Relaxed point defects in MgZn4Se5 (I-4m2)

Each is one defect in a periodic cell, named by the atoms that it adds and removes. Nearby atoms may have rearranged, and its site needn't be the most stable one. Unless it was free, the lattice is the bulk crystal's, which may come from another functional.

One interstitial Zn atom (Mg9Se45Zn37, charge +2), relaxed in r2SCAN+rVV10:
91
Lattice="12.067 0 0 0 12.067 0 6.0335 6.0335 14.288" pbc="T T T"
Se 4.017 2.01 1.543
Se 12.072 2.01 1.545
Se 4.003 6.033 1.519
Se 12.098 6.031 1.519
Se 4.002 10.055 1.518
Se 12.094 10.055 1.518
Se 8.043 2.01 1.553
Se 8.048 6.047 1.558
Se 8.048 10.039 1.555
Zn 2.013 2.008 2.944
Zn 6.012 2.005 2.93
Zn 10.075 2.007 2.928
Zn 2.019 5.992 2.948
Zn 2.015 10.096 2.944
Zn 5.909 5.917 2.967
Zn 10.195 5.923 2.968
Zn 8.045 8.045 2.967
Zn 5.907 10.16 2.966
Zn 10.193 10.159 2.968
Se 2.012 8.046 4.301
Se 2.009 12.073 4.349
Se 2.009 4.012 4.351
Se 6.036 3.985 4.374
Se 10.06 3.988 4.37
Se 6.024 8.04 4.356
Se 10.067 8.041 4.36
Se 6.034 12.094 4.37
Se 10.057 12.096 4.369
Zn 4.005 4.001 5.756
Zn 8.05 4.004 5.766
Zn 12.082 4.002 5.762
Zn 4.004 12.086 5.751
Zn 8.046 12.077 5.763
Zn 12.082 12.087 5.756
Zn 3.857 8.044 5.868
Zn 8.04 8.045 5.915
Zn 12.233 8.047 5.869
Se 4.025 6.017 7.148
Se 4.023 10.073 7.146
Se 12.06 10.073 7.149
Se 8.04 6.005 7.168
Se 12.059 6.02 7.15
Se 8.039 10.083 7.17
Se 4.022 14.076 7.15
Se 8.046 14.074 7.15
Se 12.072 14.077 7.154
Zn 6.033 14.079 8.541
Zn 10.06 14.079 8.541
Zn 14.082 14.078 8.541
Zn 6.024 6.04 8.572
Zn 10.055 6.039 8.569
Zn 14.076 6.031 8.558
Zn 6.022 10.062 8.57
Zn 10.056 10.061 8.568
Zn 14.076 10.065 8.559
Se 10.057 8.049 9.936
Se 14.077 8.047 9.932
Se 6.033 8.05 9.938
Se 6.03 12.074 9.934
Se 10.054 12.072 9.931
Se 14.075 12.07 9.934
Se 6.033 16.087 9.929
Se 10.054 16.087 9.927
Se 14.075 16.088 9.932
Zn 8.047 8.043 11.33
Zn 12.066 8.042 11.321
Zn 16.089 8.043 11.321
Zn 8.043 12.06 11.32
Zn 12.062 12.053 11.311
Zn 16.087 12.052 11.311
Zn 8.045 16.092 11.319
Zn 12.062 16.098 11.308
Zn 16.089 16.1 11.307
Se 8.044 6.032 12.719
Se 12.057 6.028 12.726
Se 16.096 6.029 12.728
Se 8.044 10.055 12.719
Se 12.058 10.057 12.728
Se 16.096 10.056 12.729
Se 8.041 14.076 12.709
Se 12.033 14.077 12.698
Se 16.119 14.077 12.697
Mg 14.075 14.075 14.119
Mg 14.075 6.105 14.21
Mg 14.076 9.983 14.212
Mg 6.044 6.052 14.264
Mg 10.043 6.051 14.264
Mg 6.044 10.036 14.265
Mg 10.043 10.037 14.265
Mg 6.045 14.076 14.253
Mg 10.038 14.078 14.251

Se in place of one Mg atom (Mg8Se46Zn36, charge +2), relaxed in r2SCAN+rVV10:
90
Lattice="12.067 0 0 0 12.067 0 6.0335 6.0335 14.288" pbc="T T T"
Mg 4.034 4.041 -0.001
Mg 8.026 4.039 0.002
Mg 4.036 8.032 0.002
Mg 8.026 8.031 0.003
Mg 4.066 12.068 0.046
Mg 7.994 12.069 0.054
Se 4.024 2.022 1.545
Se 4.025 10.05 1.548
Se 8.034 2.022 1.553
Se 12.064 2.04 1.61
Se 4.028 6.035 1.556
Se 8.041 6.035 1.558
Se 12.067 6.033 1.565
Se 8.035 10.048 1.551
Se 12.064 10.017 1.614
Zn 2.03 6.034 2.949
Zn 2.11 1.991 3.024
Zn 6.026 2.014 2.975
Zn 9.954 1.993 3.029
Zn 6.035 6.034 2.962
Zn 10.038 6.031 2.952
Zn 2.106 10.073 3.025
Zn 6.029 10.061 2.975
Zn 9.959 10.071 3.023
Se 1.993 4.024 4.343
Se 10.073 4.024 4.349
Se 1.993 8.041 4.345
Se 6.029 8.048 4.346
Se 10.074 8.04 4.346
Se 6.03 4.023 4.35
Se 2 12.067 4.389
Se 6.032 12.071 4.358
Se 10.064 12.066 4.389
Zn 4.02 4.012 5.738
Zn 8.039 4.015 5.738
Zn 4.022 8.058 5.736
Zn 8.037 8.056 5.73
Zn 12.07 4.01 5.768
Zn 12.068 8.045 5.768
Zn 4.033 12.064 5.771
Zn 8.031 12.062 5.77
Zn 12.065 12.064 5.812
Se 4.012 6.035 7.113
Se 8.06 6.038 7.115
Se 12.071 6.029 7.145
Se 8.052 10.048 7.144
Se 4.017 10.052 7.148
Se 4.017 14.082 7.146
Se 8.053 14.083 7.141
Se 12.066 10.04 7.173
Se 12.066 14.087 7.176
Zn 6.036 6.034 8.474
Zn 10.054 6.034 8.521
Zn 14.09 6.033 8.521
Zn 6.037 10.074 8.517
Zn 6.039 14.067 8.516
Zn 10.048 10.062 8.553
Zn 14.086 10.064 8.555
Zn 10.045 14.081 8.555
Zn 14.087 14.083 8.554
Se 6.033 8.037 9.895
Se 10.061 8.029 9.944
Se 14.078 8.028 9.943
Se 6.032 12.071 9.931
Se 10.054 12.07 9.941
Se 14.078 12.073 9.94
Se 6.037 16.101 9.898
Se 10.061 16.109 9.948
Se 14.076 16.111 9.95
Zn 8.026 8.146 11.257
Zn 12.071 8.064 11.343
Zn 16.111 8.15 11.261
Zn 8.042 12.06 11.313
Zn 12.066 12.068 11.327
Zn 16.088 12.07 11.313
Zn 8.029 15.98 11.262
Zn 16.112 15.983 11.26
Zn 12.068 16.074 11.347
Se 8.068 6.031 12.673
Se 12.067 6.037 12.73
Se 16.063 6.034 12.679
Se 8.05 10.058 12.74
Se 12.065 10.063 12.734
Se 16.078 10.065 12.741
Se 8.053 14.065 12.74
Se 12.066 14.074 12.734
Se 16.079 14.072 12.743
Mg 6.031 10.105 14.244
Mg 6.034 14.026 14.24
Se 6.029 6.034 14.28

Se in place of one Mg atom (Mg8Se46Zn36, charge -2), relaxed in r2SCAN+rVV10:
90
Lattice="12.067 0 0 0 12.067 0 6.0335 6.0335 14.288" pbc="T T T"
Mg 3.941 3.985 0.028
Mg 8.006 4.052 0.003
Mg 4.038 8.028 0.01
Mg 8.433 0.174 0.085
Mg 0.047 8.071 0.075
Se 12.05 5.898 1.421
Se 8.043 6.087 1.535
Se 8.124 10.125 1.527
Se 12.154 10.128 1.489
Se 4.012 1.961 1.563
Se 4.015 6.008 1.563
Se 4.064 10.028 1.568
Se 7.983 2.127 1.659
Se 12.099 2.208 2.014
Zn 1.936 5.952 2.899
Zn 10.11 6.028 2.887
Zn 1.976 9.957 2.907
Zn 10.208 10.021 2.855
Zn 6.101 10.079 2.907
Zn 5.983 2.026 2.99
Zn 6.04 6.039 2.952
Zn 2.13 1.912 3.095
Zn 9.97 2.068 3.093
Se 2.024 7.959 4.342
Se 10.077 8.031 4.312
Se 6.053 8.062 4.342
Se 10.033 12.025 4.327
Se 2.046 4.007 4.407
Se 6.013 4.048 4.39
Se 9.997 4.114 4.426
Se 2.053 11.948 4.408
Se 6.046 12.06 4.369
Zn 12.056 4.028 5.729
Zn 4.03 8.021 5.74
Zn 8.082 8.029 5.72
Zn 12.07 8.016 5.72
Zn 8.071 12.038 5.745
Zn 12.043 12.056 5.69
Zn 4.027 4.052 5.806
Zn 8.009 4.062 5.807
Zn 4.049 12.027 5.777
Se 12.07 6.024 7.147
Se 8.059 10.032 7.145
Se 12.018 10.05 7.1
Se 8.079 14.063 7.135
Se 12.043 14.059 7.098
Se 4.035 6.051 7.201
Se 8.048 6.065 7.191
Se 4.036 10.022 7.17
Se 4.032 14.062 7.15
Zn 14.024 10.097 8.477
Zn 6.069 14.05 8.519
Zn 14.039 14.067 8.494
Zn 6.04 6.045 8.604
Zn 10.078 6.02 8.576
Zn 14.064 6.046 8.57
Zn 6.063 10.022 8.558
Zn 10.056 10.013 8.575
Zn 10.078 14.065 8.568
Se 13.975 8.115 9.861
Se 6.038 12.053 9.925
Se 14.047 12.082 9.911
Se 6.165 16.043 9.896
Se 14.085 16.049 9.888
Se 10.062 8.016 9.982
Se 6.071 8.055 9.97
Se 10.035 12.039 9.959
Se 10.138 16.073 9.962
Zn 16.029 8.154 11.19
Zn 16.199 15.968 11.197
Zn 16.075 12.122 11.307
Zn 8.076 7.885 11.446
Zn 12.064 7.993 11.41
Zn 8.016 11.994 11.389
Zn 12.057 12.061 11.354
Zn 8.153 16.105 11.414
Zn 12.147 16.167 11.406
Se 15.808 6.007 12.231
Se 15.969 10.123 12.641
Se 8.069 14.02 12.745
Se 12.091 14.086 12.74
Se 16.142 14.091 12.736
Se 7.96 5.94 12.812
Se 7.966 9.971 12.771
Se 12.004 10.057 12.765
Se 12.172 6.054 12.881
Mg 17.917 9.639 14.214
Mg 10.009 18.049 14.236
Se 17.076 6.994 14.256
Mg 14.115 14.151 14.271

Se in place of one Mg atom (Mg8Se46Zn36, charge +1, atomic moments summing to 0.7 μB), relaxed in r2SCAN+rVV10:
90
Lattice="12.067 0 0 0 12.067 0 6.0335 6.0335 14.288" pbc="T T T"
Mg 4.025 4.029 0.009
Mg 8.036 4.03 0.008
Mg 12.064 4.05 0.013
Mg 4.026 8.036 0.012
Mg 8.034 8.035 0.012
Mg 12.063 8.083 0.007
Mg 4.048 12.054 0.062
Mg 8.014 12.052 0.062
Se 4.019 2.015 1.562
Se 8.043 2.014 1.557
Se 4.021 6.03 1.564
Se 8.045 6.029 1.564
Se 12.066 6.065 1.56
Se 4.013 10.04 1.57
Se 8.046 10.04 1.57
Se 12.064 10.087 1.579
Se 12.06 2.105 1.696
Zn 2.076 1.993 3.036
Zn 6.035 2.011 2.973
Zn 9.979 1.995 3.038
Zn 2.011 6.035 2.962
Zn 6.034 6.031 2.966
Zn 10.057 6.036 2.962
Zn 2.002 10.06 2.973
Zn 6.029 10.055 2.973
Zn 10.057 10.061 2.974
Se 2.013 4.029 4.369
Se 6.033 4.02 4.363
Se 10.059 4.031 4.37
Se 2.002 8.044 4.357
Se 6.032 8.043 4.359
Se 10.064 8.045 4.358
Se 2.018 12.052 4.385
Se 6.034 12.068 4.362
Se 10.052 12.054 4.385
Zn 4.019 8.047 5.746
Zn 8.044 8.046 5.746
Zn 4.028 4.013 5.764
Zn 8.042 4.014 5.759
Zn 12.07 4.01 5.764
Zn 12.067 8.036 5.76
Zn 4.031 12.052 5.768
Zn 8.038 12.055 5.767
Zn 12.069 12.066 5.768
Se 4.027 6.034 7.142
Se 8.049 6.033 7.141
Se 12.07 6.024 7.148
Se 12.068 10.052 7.145
Se 8.051 14.072 7.149
Se 4.022 10.045 7.155
Se 8.048 10.046 7.152
Se 4.018 14.069 7.151
Se 12.066 14.075 7.158
Zn 6.039 6.033 8.521
Zn 10.058 6.032 8.527
Zn 14.085 6.031 8.524
Zn 6.037 10.055 8.53
Zn 10.064 10.065 8.533
Zn 14.072 10.068 8.533
Zn 6.036 14.05 8.52
Zn 10.056 14.071 8.544
Zn 14.077 14.072 8.544
Se 6.032 8.038 9.929
Se 10.085 8.045 9.921
Se 14.049 8.044 9.915
Se 6.032 12.055 9.938
Se 10.054 12.063 9.943
Se 14.078 12.066 9.943
Se 6.032 16.074 9.908
Se 10.072 16.093 9.939
Se 14.062 16.094 9.936
Zn 8.067 8.123 11.256
Zn 16.063 8.12 11.256
Zn 8.041 12.044 11.329
Zn 16.089 12.041 11.328
Zn 12.067 12.062 11.336
Zn 8.039 15.953 11.26
Zn 16.093 15.954 11.259
Zn 12.071 8.054 11.351
Zn 12.069 16.077 11.358
Se 8.146 6.01 12.6
Se 15.984 6.012 12.599
Se 12.066 6.034 12.749
Se 12.064 10.057 12.745
Se 8.042 14.05 12.749
Se 12.064 14.071 12.744
Se 16.086 14.05 12.747
Se 8.04 10.039 12.75
Se 16.089 10.038 12.75
Se 6.03 6.438 13.937

Se in place of one Mg atom (Mg8Se46Zn36, charge -1, atomic moments summing to 0.6 μB), relaxed in r2SCAN+rVV10:
90
Lattice="12.067 0 0 0 12.067 0 6.0335 6.0335 14.288" pbc="T T T"
Mg 8.221 0.036 0.033
Se 11.165 0.822 0.012
Mg 3.998 4.001 0.024
Mg 8.031 4.031 0.004
Mg 4.027 8.033 0.004
Mg 0.027 8.127 0.035
Se 8.044 6.049 1.544
Se 12.053 6.014 1.476
Se 8.091 10.062 1.545
Se 12.12 10.182 1.485
Se 4.055 1.979 1.564
Se 8.061 2.052 1.594
Se 4.019 6.018 1.563
Se 4.043 10.039 1.556
Se 12.13 2.242 1.943
Zn 1.962 6.009 2.916
Zn 10.084 6.038 2.921
Zn 1.979 10.026 2.904
Zn 10.171 10.044 2.874
Zn 6.064 10.059 2.922
Zn 6.055 2.009 2.97
Zn 6.038 6.032 2.956
Zn 2.171 1.982 3.098
Zn 10.011 2.06 3.091
Se 2.005 8.019 4.332
Se 6.043 8.05 4.344
Se 10.068 8.05 4.32
Se 10.044 12.038 4.34
Se 2.046 4.049 4.405
Se 6.034 4.028 4.369
Se 10.028 4.097 4.423
Se 2.047 12.006 4.394
Se 6.055 12.053 4.358
Zn 4.016 8.036 5.724
Zn 8.065 8.035 5.726
Zn 12.063 8.032 5.729
Zn 12.053 12.058 5.715
Zn 4.045 4.038 5.792
Zn 8.024 4.049 5.792
Zn 12.071 4.018 5.761
Zn 4.053 12.037 5.767
Zn 8.065 12.042 5.755
Se 12.058 6.034 7.148
Se 8.06 10.034 7.147
Se 12.037 10.052 7.124
Se 4.034 14.062 7.15
Se 8.069 14.065 7.138
Se 12.047 14.054 7.127
Se 4.034 6.05 7.17
Se 8.042 6.055 7.175
Se 4.029 10.029 7.159
Zn 14.07 6.029 8.536
Zn 6.055 10.027 8.543
Zn 14.043 10.068 8.507
Zn 6.063 14.039 8.528
Zn 14.057 14.049 8.507
Zn 6.032 6.042 8.579
Zn 10.061 6.033 8.57
Zn 10.056 10.026 8.574
Zn 10.061 14.078 8.571
Se 13.999 8.068 9.88
Se 6.044 12.038 9.938
Se 14.07 12.058 9.931
Se 6.101 16.046 9.9
Se 14.053 16.05 9.888
Se 6.062 8.048 9.955
Se 10.047 8.026 9.978
Se 10.049 12.051 9.954
Se 10.084 16.088 9.96
Zn 16.042 8.082 11.202
Zn 16.124 15.909 11.189
Zn 16.092 12.037 11.328
Zn 12.065 12.057 11.346
Zn 8.055 7.921 11.425
Zn 12.055 8.002 11.38
Zn 8.038 12.026 11.375
Zn 8.085 16.115 11.395
Zn 12.093 16.138 11.375
Se 15.824 5.952 12.333
Se 16.055 10.025 12.71
Se 8.057 14.048 12.74
Se 16.113 14.037 12.735
Se 12.075 14.08 12.733
Se 7.93 5.969 12.803
Se 12.093 6.039 12.828
Se 8.031 10.003 12.756
Se 12.047 10.048 12.752
Mg 18.066 9.887 14.28
Mg 14.089 14.098 14.274
Mg 9.974 18.067 14.255

Mg in place of one Se atom (Mg10Se44Zn36, charge +2), loosely relaxed in r2SCAN+rVV10:
90
Lattice="12.067 0 0 0 12.067 0 6.0335 6.0335 14.288" pbc="T T T"
Se 8.046 2.009 1.549
Se 12.07 2.011 1.541
Se 8.085 6.038 1.531
Se 12.057 6.035 1.528
Se 8.08 10.046 1.531
Se 12.057 10.055 1.527
Se 4.027 2.013 1.555
Se 4.024 6.067 1.559
Se 4.024 10.027 1.561
Zn 2.001 2.006 2.929
Zn 6.045 2.01 2.931
Zn 10.064 2.007 2.931
Zn 6.164 5.879 2.928
Zn 1.935 5.956 2.95
Zn 6.158 10.215 2.924
Zn 10.079 5.98 2.955
Zn 1.932 10.129 2.951
Zn 10.076 10.105 2.95
Mg 4.54 8.043 3.31
Se 2.012 8.044 4.334
Se 10.07 8.044 4.296
Se 2.012 4 4.356
Se 6.04 3.997 4.382
Se 10.069 4.003 4.353
Se 2.008 12.084 4.358
Se 6.038 12.091 4.383
Se 10.066 12.08 4.351
Zn 8.078 12.094 5.749
Zn 4.006 4 5.753
Zn 8.079 3.993 5.75
Zn 12.069 4.006 5.761
Zn 12.004 8.043 5.803
Zn 4.003 12.092 5.751
Zn 12.064 12.077 5.76
Zn 8.345 8.04 5.943
Zn 3.886 8.051 5.991
Se 8.023 6.014 7.142
Se 12.069 6.028 7.142
Se 8.02 10.071 7.137
Se 12.067 10.059 7.143
Se 12.071 14.076 7.149
Se 4.024 5.998 7.171
Se 4.024 10.1 7.173
Se 4.021 14.079 7.153
Se 8.052 14.077 7.156
Zn 6.037 14.08 8.541
Zn 10.066 14.08 8.545
Zn 14.074 14.082 8.547
Zn 6.03 6.046 8.584
Zn 10.059 6.031 8.558
Zn 14.059 6.038 8.577
Zn 6.03 10.047 8.585
Zn 10.055 10.066 8.556
Zn 14.059 10.07 8.576
Se 10.052 8.048 9.931
Se 14.081 8.052 9.94
Se 6.03 12.071 9.929
Se 10.052 12.07 9.933
Se 14.076 12.077 9.939
Se 6.032 16.088 9.929
Se 10.054 16.089 9.933
Se 14.077 16.089 9.936
Se 6.041 8.046 9.953
Zn 8.056 8.044 11.347
Zn 12.065 8.043 11.326
Zn 16.089 8.04 11.339
Zn 8.039 12.052 11.315
Zn 12.063 12.051 11.317
Zn 16.089 12.06 11.325
Zn 8.041 16.103 11.316
Zn 12.066 16.103 11.317
Zn 16.09 16.089 11.324
Se 8.047 6.028 12.738
Se 12.071 6.033 12.735
Se 16.093 6.027 12.725
Se 8.048 10.061 12.738
Se 12.072 10.055 12.734
Se 16.094 10.055 12.723
Se 8.007 14.078 12.697
Se 12.072 14.077 12.703
Se 16.081 14.076 12.718
Mg 10.034 14.08 14.158
Mg 14.071 14.076 14.245
Mg 6.029 6.047 14.269
Mg 14.09 6.049 14.264
Mg 10.06 6.069 14.252
Mg 6.03 10.043 14.268
Mg 10.062 10.024 14.252
Mg 14.091 10.037 14.263
Mg 18.082 14.079 14.259

Mg in place of one Se atom (Mg10Se44Zn36, charge +4), relaxed in r2SCAN+rVV10:
90
Lattice="12.067 0 0 0 12.067 0 6.0335 6.0335 14.288" pbc="T T T"
Mg 12.066 8.037 0.022
Se 4.084 2.012 1.408
Se 7.983 2.012 1.406
Se 4.03 6.037 1.538
Se 8.041 6.038 1.533
Se 12.07 5.962 1.543
Se 4.034 10.054 1.533
Se 8.037 10.056 1.532
Se 12.071 10.116 1.538
Zn 6.034 2.009 2.899
Zn 2.037 6.081 2.877
Zn 6.038 6.067 2.928
Zn 10.034 6.085 2.871
Zn 2.04 10.004 2.866
Zn 6.036 10.033 2.928
Zn 10.033 10.004 2.862
Zn 2.702 2.007 3.248
Zn 9.361 2.006 3.246
Se 1.927 4.004 4.339
Se 6.035 4.018 4.287
Se 10.137 4.006 4.334
Se 2.008 8.046 4.312
Se 10.056 8.048 4.312
Se 6.031 8.05 4.328
Se 1.928 12.079 4.335
Se 6.035 12.075 4.29
Se 10.14 12.079 4.333
Mg 12.066 2.014 4.441
Zn 4.03 8.049 5.71
Zn 12.066 8.046 5.666
Zn 8.031 8.051 5.71
Zn 4.089 4.022 5.772
Zn 7.981 4.022 5.771
Zn 4.087 12.058 5.769
Zn 7.983 12.06 5.769
Zn 12.062 4.217 6.015
Zn 12.069 11.875 6.01
Se 4.005 6.037 7.094
Se 8.055 6.038 7.091
Se 4.005 10.055 7.1
Se 8.057 10.056 7.098
Se 4.036 14.074 7.107
Se 8.031 14.075 7.107
Se 12.065 14.079 7.142
Se 12.064 6.173 7.237
Se 12.064 9.922 7.235
Zn 6.031 6.013 8.479
Zn 6.032 10.082 8.48
Zn 6.035 14.08 8.549
Zn 9.991 6.047 8.571
Zn 14.134 6.047 8.574
Zn 9.994 10.057 8.573
Zn 14.132 10.057 8.574
Zn 9.977 14.083 8.557
Zn 14.154 14.082 8.553
Se 6.034 8.047 9.838
Se 10.053 8.05 9.925
Se 14.075 8.051 9.927
Se 6.034 12.063 9.905
Se 10.072 12.084 9.902
Se 14.061 12.085 9.902
Se 6.034 16.097 9.904
Se 10.07 16.083 9.899
Se 14.06 16.081 9.9
Zn 8.015 8.044 11.222
Zn 16.117 8.043 11.218
Zn 12.063 8.045 11.314
Zn 8.063 12.098 11.271
Zn 12.066 12.093 11.318
Zn 16.072 12.101 11.271
Zn 8.064 16.049 11.27
Zn 12.064 16.065 11.315
Zn 16.07 16.052 11.268
Se 8.111 6.047 12.636
Se 16.024 6.048 12.635
Se 8.109 10.038 12.639
Se 16.026 10.038 12.636
Se 12.066 6.023 12.679
Se 12.067 10.067 12.681
Se 8.022 14.075 12.729
Se 12.066 14.08 12.723
Se 16.111 14.077 12.728
Mg 6.033 10.493 13.847
Mg 6.034 17.646 13.839
Mg 10.077 10.136 14.216
Mg 14.058 10.136 14.212
Mg 14.078 14.081 14.249
Mg 10.076 18.022 14.214
Mg 14.057 18.023 14.211
Mg 10.054 14.079 14.251

Mg in place of one Se atom (Mg10Se44Zn36, charge -2), loosely relaxed in r2SCAN+rVV10:
90
Lattice="12.067 0 0 0 12.067 0 6.0335 6.0335 14.288" pbc="T T T"
Mg 0.003 0.001 0
Mg 3.957 8.045 0.007
Mg 8.048 8.042 0.009
Mg 4.036 4.083 0.071
Mg 4.037 12.01 0.077
Se 8.217 5.968 1.424
Se 8.208 10.119 1.418
Se 3.997 2.014 1.542
Se 8.029 2.009 1.526
Se 12.145 6.032 1.533
Se 12.134 10.055 1.538
Se 12.045 2.011 1.552
Se 4.124 6.102 1.654
Se 4.115 9.988 1.651
Zn 1.993 2.01 2.966
Zn 6.019 2.013 2.956
Zn 10.021 2.008 2.97
Zn 2.037 6.055 2.975
Zn 10.139 6.098 2.954
Zn 2.031 10.032 2.972
Zn 10.122 9.985 2.954
Zn 6.706 6.161 3.414
Mg 4.78 8.061 3.371
Zn 6.752 9.938 3.45
Se 10.039 4.03 4.338
Se 10.032 12.055 4.341
Se 6.032 3.949 4.363
Se 2.02 4.019 4.36
Se 2.132 8.046 4.418
Se 9.97 8.041 4.36
Se 2.005 12.068 4.362
Se 6.024 12.147 4.364
Zn 6.739 8.045 4.973
Zn 11.999 8.038 5.65
Zn 12.047 4.035 5.726
Zn 12.036 12.053 5.739
Zn 8.014 4.037 5.793
Zn 4.048 4.052 5.771
Zn 4.036 12.042 5.768
Zn 8.003 12.043 5.796
Zn 4.489 8.047 6.002
Se 7.956 6.154 6.966
Se 7.952 9.932 6.979
Se 12.02 6.045 7.128
Se 12.021 10.034 7.127
Se 12.061 14.082 7.139
Se 4.005 14.079 7.159
Se 8.066 14.076 7.168
Se 3.945 5.974 7.268
Se 3.94 10.119 7.266
Zn 9.906 6.055 8.408
Zn 9.908 10.027 8.413
Zn 6.082 6.004 8.47
Zn 6.071 10.094 8.478
Zn 6.04 14.079 8.529
Zn 13.987 6.008 8.579
Zn 13.987 10.076 8.582
Zn 10.056 14.084 8.566
Zn 14.065 14.082 8.552
Se 6.063 8.047 9.887
Se 10.019 8.039 9.89
Se 10.038 12.031 9.909
Se 6.039 12.072 9.938
Se 6.04 16.089 9.935
Se 10.041 16.129 9.913
Se 14.035 8.041 9.958
Se 14.03 12.088 9.985
Se 14.029 16.068 9.988
Zn 8.044 8.041 11.326
Zn 12 8.037 11.318
Zn 16.126 8.052 11.251
Zn 8.045 12.052 11.322
Zn 16.088 12.069 11.316
Zn 8.045 16.107 11.323
Zn 16.09 16.091 11.317
Zn 12.016 12.063 11.363
Zn 12.017 16.087 11.366
Se 16.129 6.063 12.682
Se 16.128 10.035 12.685
Se 8.026 14.08 12.711
Se 16.086 14.079 12.715
Se 8.076 6.032 12.767
Se 12.039 6.042 12.757
Se 12.041 10.039 12.753
Se 8.076 10.056 12.76
Se 12.023 14.075 12.767
Mg 14.116 6.078 14.224
Mg 14.115 10.009 14.226
Mg 6.039 10.052 14.285
Mg 18.088 14.08 14.281

Mg in place of one Se atom (Mg10Se44Zn36, charge -4), loosely relaxed in r2SCAN+rVV10:
90
Lattice="12.067 0 0 0 12.067 0 6.0335 6.0335 14.288" pbc="T T T"
Mg 4.004 0.011 0.009
Mg 4.003 4.024 0.011
Mg 12.083 3.99 0.076
Mg 0.033 12.082 0.067
Se 8.023 2.016 1.543
Se 4.024 6.069 1.508
Se 7.99 6.067 1.487
Se 12.059 6.052 1.546
Se 4.012 10.047 1.524
Se 7.985 10.022 1.48
Se 12.052 10.026 1.547
Se 4.012 2.017 1.558
Se 12.068 2.001 1.629
Zn 6.011 6.034 2.945
Zn 10.001 6.061 2.902
Zn 6.01 10.049 2.942
Zn 9.994 10.028 2.897
Zn 2.043 2.024 3.023
Zn 6.021 2.013 2.966
Zn 10.023 2.018 3.021
Zn 2.031 6.018 2.96
Zn 2.005 10.097 2.971
Se 5.995 4.034 4.343
Se 9.937 4.093 4.275
Se 10.041 8.047 4.329
Se 2.013 8.057 4.337
Se 9.931 12.002 4.265
Se 5.997 12.056 4.337
Se 1.943 4.048 4.392
Se 6.027 8.043 4.353
Se 1.922 12.082 4.419
Zn 3.983 3.985 5.741
Zn 3.994 12.097 5.735
Zn 7.999 3.943 5.772
Zn 4.007 8.038 5.767
Zn 8.049 8.043 5.773
Zn 12.065 8.034 5.754
Zn 7.998 12.156 5.772
Zn 11.615 3.832 6.149
Zn 11.373 12.228 6.316
Mg 13.382 13.988 6.269
Se 8.047 6.025 7.145
Se 8.047 10.065 7.144
Se 4.014 6.025 7.154
Se 12.045 6.093 7.162
Se 12.047 9.965 7.181
Se 4.014 10.057 7.153
Se 3.941 14.075 7.181
Se 8.182 14.085 7.198
Zn 11.226 14.118 7.757
Zn 6.097 14.086 8.402
Zn 6.04 6.013 8.545
Zn 6.041 10.073 8.548
Zn 10.068 5.991 8.605
Zn 14.042 6.009 8.551
Zn 10.065 10.085 8.627
Zn 14.049 10.08 8.567
Zn 13.372 14.088 8.878
Se 10.111 15.965 9.799
Se 6.018 8.041 9.949
Se 6.064 12.084 9.932
Se 10.064 12.148 9.86
Se 6.078 16.075 9.937
Se 10.012 8.031 9.981
Se 14.089 8.039 9.961
Se 14.15 11.987 10.062
Se 14.152 16.173 10.061
Zn 8.182 16.092 11.243
Zn 12.053 8.054 11.329
Zn 8.139 12.022 11.28
Zn 12.009 12.019 11.261
Zn 12.016 16.163 11.259
Zn 8.016 8.032 11.382
Zn 16.087 8.037 11.366
Zn 16.168 12.017 11.371
Zn 16.174 16.123 11.37
Se 12.052 14.093 12.646
Se 8.052 14.07 12.699
Se 16.113 14.072 12.742
Se 8.034 6.013 12.761
Se 12.046 6.06 12.761
Se 16.129 6.056 12.815
Se 8.018 10.037 12.781
Se 12.04 10.046 12.759
Se 16.119 10.018 12.816
Mg 10.076 14.097 14.213
Mg 14.033 14.077 14.187
Mg 14.066 6.042 14.284
Mg 14.054 10.054 14.283
Mg 6.066 14.071 14.259
